Relaxed structures from a DFT study of an ordered monolayer of the carboxylic acid C13H26O2 (R-COOH → RCOO* + H*, R = dodecyl, H* on a surface anion) on bare monoclinic ZrO2(-111)

They can include metastable forms, forms that only their symmetry keeps from distorting, and reference structures, such as a clean host or a free molecule. Many lattices were held, and may come from another functional. Learned potentials proposed many of the starting structures, and made any amorphous part.

A slab (26 C, 52 H, 28 O and 12 Zr atoms), relaxed in rev-vdW-DF2 with the first 12 atoms held:
118
Lattice="6.3199 3.705 0 -5.6504 3.705 0 0 0 48" pbc="T T F"
O -3.968 3.232 1
O 5.032 4.147 1.446
O -1.214 4.237 1.537
Zr -2.443 2.347 1.899
O 2.582 4.364 1.926
O 1.8 2.027 2.142
Zr 3.832 2.599 2.155
Zr 0.589 0.353 2.428
Zr 0.657 3.833 2.431
O 0.226 5.848 2.948
O -0.562 2.257 3.149
O -3.377 3.098 3.498
O 3.773 2.972 4.14
O 1.047 3.918 4.525
O 0.242 0.307 4.752
Zr -0.111 5.783 5.081
O -1.401 4.165 5.216
Zr -0.27 2.313 5.319
Zr -3.357 3.568 5.505
O -2.216 1.728 5.616
Zr 2.817 3.85 5.779
O 1.799 1.881 6.053
O 1.668 5.687 6.312
O 4.505 2.899 6.673
O -0.225 2.777 7.385
O -2.996 3.696 7.717
O 2.457 3.74 7.916
Zr 1.478 1.774 8.186
O 0.188 0.186 8.296
Zr 2.003 5.763 8.485
Zr 4.552 3.374 8.711
O 0.04 5.165 8.775
Zr -1.252 3.557 9.03
O -2.296 1.65 9.155
O -2.439 5.452 9.512
O 0.499 2.564 9.868
H -2.655 5.426 10.579
O 1.793 6.319 10.571
H 0.483 2.357 10.82
O 5.299 3.313 10.8
O -1.406 3.55 11.282
C 0.755 6.609 11.272
O -2.857 5.151 11.932
C -2.062 4.187 12.181
H 1.182 4.287 12.632
H 2.674 5.216 12.658
C 0.885 6.426 12.762
C 1.669 5.157 13.11
H -4.915 3.615 13.156
H -0.127 6.423 13.199
H -1.506 1.68 13.45
H -0.033 2.648 13.51
C -1.86 3.81 13.638
C -1.045 2.554 13.944
H -2.864 3.741 14.094
H -1.398 4.693 14.12
H 2.114 2.798 14.493
H 3.587 3.758 14.546
C 1.774 4.931 14.614
C 2.571 3.681 14.978
H 0.76 4.86 15.054
H 2.239 5.816 15.091
H 0.88 1.149 15.436
H 5.721 3.889 15.409
C -0.941 2.323 15.457
C -0.14 1.082 15.862
H -1.96 2.248 15.885
H -0.487 3.215 15.93
H -2.66 5.029 16.422
H -1.173 5.98 16.442
C 2.67 3.463 16.486
C 3.461 2.217 16.877
H 1.651 3.399 16.915
H 3.133 4.352 16.956
C -0.045 0.891 17.379
H -3.893 3.394 17.369
H 0.936 6.157 17.35
H -1.067 0.84 17.803
H 0.421 1.786 17.834
C -4.913 3.348 17.797
H -1.77 3.583 18.326
H -0.279 4.526 18.35
C -2.081 5.724 18.387
H 2.552 1.968 18.823
H 4.042 2.91 18.843
C -1.298 4.473 18.783
C -4.815 3.165 19.314
H 1.819 4.727 19.284
H 3.308 5.67 19.308
C 2.287 5.623 19.734
H 0.485 6.822 19.742
H -4.346 4.061 19.763
H -0.888 2.136 20.244
H 0.604 3.077 20.269
C -1.197 4.278 20.294
C -0.416 3.029 20.699
H -2.217 4.227 20.723
H -0.728 5.17 20.75
H 2.683 3.293 21.222
H 4.177 4.227 21.244
C 2.381 5.437 21.251
H -3.466 2.625 21.702
C 3.156 4.186 21.672
H 1.361 5.394 21.677
H -0.021 0.675 22.186
H 1.486 1.609 22.207
C -0.317 2.835 22.212
C 0.456 1.577 22.601
H -1.336 2.795 22.64
H 0.16 3.723 22.663
C 3.25 4.002 23.188
H -2.105 5.541 23.203
H -0.595 6.476 23.219
C 4.022 2.747 23.6
H 2.23 3.964 23.613
H 3.729 4.893 23.634
H 0.519 1.452 23.694
H 4.073 2.647 24.696

A slab (26 C, 52 H, 28 O and 12 Zr atoms), relaxed in rev-vdW-DF2 with the first 12 atoms held:
118
Lattice="6.3199 3.705 0 -5.6504 3.705 0 0 0 48" pbc="T T F"
O -3.968 3.232 1
O 5.032 4.147 1.446
O -1.214 4.237 1.537
Zr -2.443 2.347 1.899
O 2.582 4.364 1.926
O 1.8 2.027 2.142
Zr 3.832 2.599 2.155
Zr 0.589 0.353 2.428
Zr 0.657 3.833 2.431
O 0.226 5.848 2.948
O -0.562 2.257 3.149
O -3.377 3.098 3.498
O 3.767 2.969 4.136
O 1.047 3.905 4.527
O 0.255 0.315 4.756
Zr -0.107 5.777 5.067
O -1.401 4.164 5.229
Zr -0.267 2.31 5.334
Zr -3.357 3.558 5.514
O -2.22 1.723 5.588
Zr 2.814 3.861 5.773
O 1.822 1.879 6.101
O 1.65 5.686 6.31
O 4.519 2.91 6.64
O -0.264 2.759 7.387
O -2.987 3.546 7.742
O 2.528 3.842 7.928
Zr 1.504 1.764 8.223
O 0.194 0.189 8.33
Zr 1.972 5.811 8.532
Zr 4.519 3.267 8.668
O 0.064 5.186 8.72
Zr -1.202 3.636 9.044
O -2.367 5.436 9.316
O -2.347 1.66 9.5
O 0.529 2.603 9.801
H -2.326 1.601 10.481
H 0.837 2.987 10.714
O 5.242 3.351 10.697
O 1.72 6.319 10.708
O -1.358 3.669 11.31
C 0.666 6.748 11.303
O 0.787 3.581 12.044
C -0.464 3.611 12.246
H 4.477 4.426 12.85
C 0.617 6.917 12.808
H 4.167 2.703 12.857
H -5.026 4.047 13.07
C 4.831 3.474 13.288
H 1.056 6.011 13.261
H -2.929 2.879 13.6
H -2.746 4.633 13.644
C -0.879 3.543 13.701
H -0.493 2.574 14.073
C -2.345 3.692 14.064
H -0.269 4.298 14.229
H 2.54 2.934 14.677
H 2.788 4.674 14.717
C 4.621 3.525 14.799
C 3.144 3.724 15.161
H 5.223 4.339 15.246
H -0.661 6.295 15.266
H -4.569 3.028 15.635
C -2.509 3.674 15.585
H 1.289 1.077 15.655
H -2.098 2.725 15.984
H -1.885 4.475 16.026
C -3.948 3.837 16.061
H 0.8 3.106 16.557
H 1.024 4.858 16.6
C 2.874 3.731 16.666
C 1.398 3.909 17.031
H 3.245 2.786 17.109
H 3.466 4.535 17.145
H -0.286 1.249 17.64
C -4.089 3.835 17.583
H 0.164 6.909 17.615
H -3.681 2.887 17.987
H -3.46 4.638 18.013
C 0.118 0.303 18.051
H -0.928 3.285 18.47
C 1.148 3.906 18.54
H -0.701 5.036 18.505
C -0.32 4.087 18.932
H 1.525 2.957 18.97
H 1.751 4.706 19.012
C -0.05 0.303 19.569
H -1.895 1.431 19.594
H 4.198 3.387 19.559
H 0.572 1.104 20.01
C 4.817 4.187 20.009
H 1.015 6.764 19.981
H -2.615 3.472 20.414
C -0.538 4.088 20.446
H -2.384 5.222 20.445
H -0.155 3.139 20.868
C -1.997 4.272 20.865
H 0.078 4.886 20.902
H 2.551 3.557 21.494
C 4.623 4.182 21.526
H 2.774 5.306 21.53
H 5.013 3.233 21.941
C 3.164 4.358 21.95
H -1.082 1.277 21.979
H 1.591 1.697 22.418
H -4.282 3.642 22.4
C -2.193 4.273 22.382
H -1.801 3.326 22.798
C -3.651 4.452 22.8
H -1.576 5.073 22.829
H 0.869 3.718 23.464
C 2.959 4.354 23.465
H 1.089 5.481 23.501
H 3.351 3.408 23.882
H -3.766 4.456 23.897
C 1.496 4.527 23.874
H 3.569 5.159 23.917
H 1.377 4.52 24.969

A slab (13 C, 26 H, 26 O and 12 Zr atoms), relaxed in rev-vdW-DF2 with the first 12 atoms held:
77
Lattice="6.3199 3.705 0 -5.6504 3.705 0 0 0 48" pbc="T T F"
O -3.968 3.232 1
O 5.032 4.147 1.446
O -1.214 4.237 1.537
Zr -2.443 2.347 1.899
O 2.582 4.364 1.926
O 1.8 2.027 2.142
Zr 3.832 2.599 2.155
Zr 0.589 0.353 2.428
Zr 0.657 3.833 2.431
O 0.226 5.848 2.948
O -0.562 2.257 3.149
O -3.377 3.098 3.498
O 3.768 2.963 4.14
O 1.048 3.917 4.525
O 0.244 0.312 4.754
Zr -0.097 5.776 5.055
O -1.397 4.167 5.224
Zr -0.273 2.313 5.347
Zr -3.361 3.573 5.515
O -2.221 1.722 5.617
Zr 2.791 3.859 5.774
O 1.8 1.873 6.09
O 1.654 5.699 6.325
O 4.532 2.912 6.642
O -0.212 2.812 7.395
O -2.996 3.648 7.711
O 2.443 3.758 7.88
Zr 1.515 1.775 8.261
O 0.235 0.172 8.484
Zr 2.074 5.76 8.534
Zr 4.552 3.301 8.602
O 0.126 5.198 8.948
Zr -1.255 3.622 9.015
O -2.214 1.554 9.108
O -2.345 5.489 9.358
O 0.476 2.631 9.916
O -3.998 2.746 10.618
H 0.385 2.236 10.801
O -1.887 3.29 11.162
H 2.395 3.744 11.293
C -2.948 2.614 11.35
H 1.476 1.498 12.263
C 2.304 4.2 12.296
H 1.295 4.65 12.326
H 4.377 4.852 12.485
C 3.363 5.289 12.458
C 1.35 2.023 13.231
H 0.35 2.503 13.216
H 3.425 2.628 13.275
H 0.931 6.885 13.294
H -3.076 2.115 13.421
C 2.428 3.103 13.352
C -5.379 3.663 14.291
H -3.269 4.174 14.317
H -0.112 4.777 14.342
H -0.699 0.483 14.382
C 1.403 0.985 14.353
H 2.376 3.553 14.364
H 1.372 1.502 15.332
C -0.099 5.27 15.334
H 2.004 5.772 15.299
H -1.139 2.705 15.374
H -1.072 5.79 15.426
C 1.033 6.297 15.38
H 0.984 3.692 16.347
C -1.116 3.17 16.38
C 0.007 4.206 16.428
H 4.148 4.284 16.377
H 1.04 6.786 16.373
H -2.091 3.68 16.501
H -0.011 1.565 17.312
C -0.985 2.073 17.437
H 0.006 4.701 17.419
C 4.205 4.75 17.375
H 3.229 5.222 17.575
H 4.345 3.943 18.112
H -0.958 2.536 18.441

A slab (13 C, 26 H, 26 O and 12 Zr atoms), relaxed in rev-vdW-DF2 with the first 12 atoms held:
77
Lattice="6.3199 3.705 0 -5.6504 3.705 0 0 0 48" pbc="T T F"
O -3.968 3.232 1
O 5.032 4.147 1.446
O -1.214 4.237 1.537
Zr -2.443 2.347 1.899
O 2.582 4.364 1.926
O 1.8 2.027 2.142
Zr 3.832 2.599 2.155
Zr 0.589 0.353 2.428
Zr 0.657 3.833 2.431
O 0.226 5.848 2.948
O -0.562 2.257 3.149
O -3.377 3.098 3.498
O 3.778 2.996 4.148
O 1.055 3.92 4.522
O 0.245 0.312 4.749
Zr -0.117 5.779 5.09
O -1.413 4.172 5.166
Zr -0.266 2.313 5.296
Zr -3.367 3.584 5.5
O -2.204 1.736 5.652
Zr 2.82 3.851 5.801
O 1.798 1.895 6.085
O 1.664 5.683 6.316
O 4.501 2.873 6.707
O -0.163 2.945 7.309
O -3.009 3.69 7.653
O 2.468 3.783 7.965
O 0.187 0.243 8.246
Zr 1.525 1.803 8.247
Zr 2.048 5.817 8.485
Zr 4.548 3.372 8.757
Zr -1.237 3.622 8.844
O 0.141 5.212 8.932
O -2.265 1.723 9.162
O -2.355 5.431 9.375
O 0.286 2.513 9.929
H -0.083 1.721 10.391
O 1.938 6.565 10.566
O 5.458 3.548 10.842
C 0.794 6.491 11.146
H 1.781 3.953 11.166
H 2.453 1.686 12.015
H -0.402 5.013 12.059
C 1.682 4.345 12.193
C 0.61 5.434 12.205
H 2.662 4.776 12.459
H 0.348 2.773 12.841
H -2.513 3.051 12.948
C 2.377 2.056 13.056
C 1.341 3.179 13.116
H 0.57 5.949 13.184
H 3.373 2.467 13.308
H -4.6 4.198 13.744
C -2.571 3.471 13.972
H 4.501 4.465 13.971
C -3.6 4.603 13.998
H 1.248 3.54 14.16
H -1.568 3.884 14.194
H 2.423 5.658 14.763
H 1.961 1.282 15.034
C -2.888 2.359 14.972
C 4.441 4.915 14.982
H -0.546 5.89 15.055
H -0.869 1.607 15.199
H 3.072 3.451 15.798
H -2.947 2.795 15.989
C 4.088 3.837 16.009
H 0.048 3.624 16.139
C -0.58 6.372 16.051
H 0.442 6.751 16.244
H -1.963 4.95 16.909
H 4.032 4.301 17.013
C 0.037 4.139 17.115
C -0.937 5.317 17.099
H 1.066 4.475 17.321
H -0.233 3.394 17.88
H -0.963 5.792 18.097

A slab (13 C, 26 H, 26 O and 12 Zr atoms), relaxed in rev-vdW-DF2 with the first 12 atoms held:
77
Lattice="6.3199 3.705 0 -5.6504 3.705 0 0 0 48" pbc="T T F"
O -3.968 3.232 1
O 5.032 4.147 1.446
O -1.214 4.237 1.537
Zr -2.443 2.347 1.899
O 2.582 4.364 1.926
O 1.8 2.027 2.142
Zr 3.832 2.599 2.155
Zr 0.589 0.353 2.428
Zr 0.657 3.833 2.431
O 0.226 5.848 2.948
O -0.562 2.257 3.149
O -3.377 3.098 3.498
O 3.769 2.968 4.139
O 1.048 3.919 4.524
O 0.244 0.312 4.753
Zr -0.099 5.778 5.057
O -1.398 4.167 5.216
Zr -0.273 2.314 5.343
Zr -3.361 3.575 5.515
O -2.218 1.723 5.624
Zr 2.791 3.861 5.773
O 1.802 1.876 6.086
O 1.655 5.7 6.325
O 4.522 2.903 6.644
O -0.204 2.827 7.389
O -2.992 3.65 7.703
O 2.443 3.766 7.882
Zr 1.517 1.78 8.253
O 0.22 0.189 8.418
Zr 2.075 5.773 8.53
Zr 4.547 3.313 8.605
Zr -1.251 3.621 9.005
O 0.139 5.21 8.971
O -2.233 1.563 9.143
O -2.341 5.487 9.338
O 0.473 2.617 9.938
O -4.063 2.959 10.568
H 0.3 2.091 10.739
O -1.924 3.41 11.124
C -3.134 3.168 11.426
H 4.184 4.443 12.582
C -3.519 3.179 12.889
H 1.81 6.414 12.991
H -3.63 4.245 13.169
H -1.493 2.962 13.59
C 3.915 4.698 13.627
H -0.436 5.883 13.573
C -2.48 2.513 13.792
H 2.914 4.258 13.802
H -0.385 0.767 14.364
H 0.647 3.791 14.639
C 4.926 4.077 14.591
C -0.681 6.253 14.589
H -2.723 2.745 14.844
H -1.688 5.855 14.82
H 1.331 6.117 15.375
C 0.408 4.181 15.65
H 4.698 4.423 15.62
C 0.329 5.705 15.6
H 1.705 1.718 15.724
H -0.587 3.77 15.904
H 2.443 4.042 16.383
H 0.073 6.088 16.608
C 1.483 2.13 16.73
C 1.44 3.657 16.65
H -2.95 3.355 16.816
H 0.478 1.75 16.996
H -2.133 5.66 17.452
C 2.507 1.595 17.731
H 1.217 4.068 17.654
C -3.126 3.773 17.824
H -4.128 3.415 18.126
H -1.061 3.562 18.492
H 2.298 2.02 18.732
H -2.072 2.133 18.816
C -2.071 3.234 18.789
H -2.249 3.596 19.814

A slab (24 O and 12 Zr atoms), relaxed in rev-vdW-DF2 with the first 12 atoms held:
36
Lattice="6.3199 3.705 0 -5.6504 3.705 0 0 0 48" pbc="T T F"
O -3.968 3.232 1
O 5.032 4.147 1.446
O -1.214 4.237 1.537
Zr -2.443 2.347 1.899
O 2.582 4.364 1.926
O 1.8 2.027 2.142
Zr 3.832 2.599 2.155
Zr 0.589 0.353 2.428
Zr 0.657 3.833 2.431
O 0.226 5.848 2.948
O -0.562 2.257 3.149
O -3.377 3.098 3.498
O 3.772 2.96 4.15
O 1.046 3.923 4.521
O 0.239 0.3 4.753
Zr -0.112 5.774 5.061
O -1.406 4.176 5.21
Zr -0.275 2.296 5.306
Zr -3.361 3.602 5.535
O -2.231 1.72 5.625
Zr 2.797 3.827 5.782
O 1.775 1.892 6.09
O 1.639 5.678 6.325
O 4.563 2.932 6.699
O -0.257 2.811 7.339
O -3.066 3.643 7.684
O 2.461 3.752 7.894
Zr 1.429 1.84 8.411
Zr 2.03 5.77 8.413
O 0.213 0.168 8.688
Zr 4.503 3.295 8.693
O 0.108 5.24 8.941
Zr -1.195 3.546 8.956
O -2.42 1.662 9.321
O -2.348 5.448 9.413
O 0.336 2.656 9.857
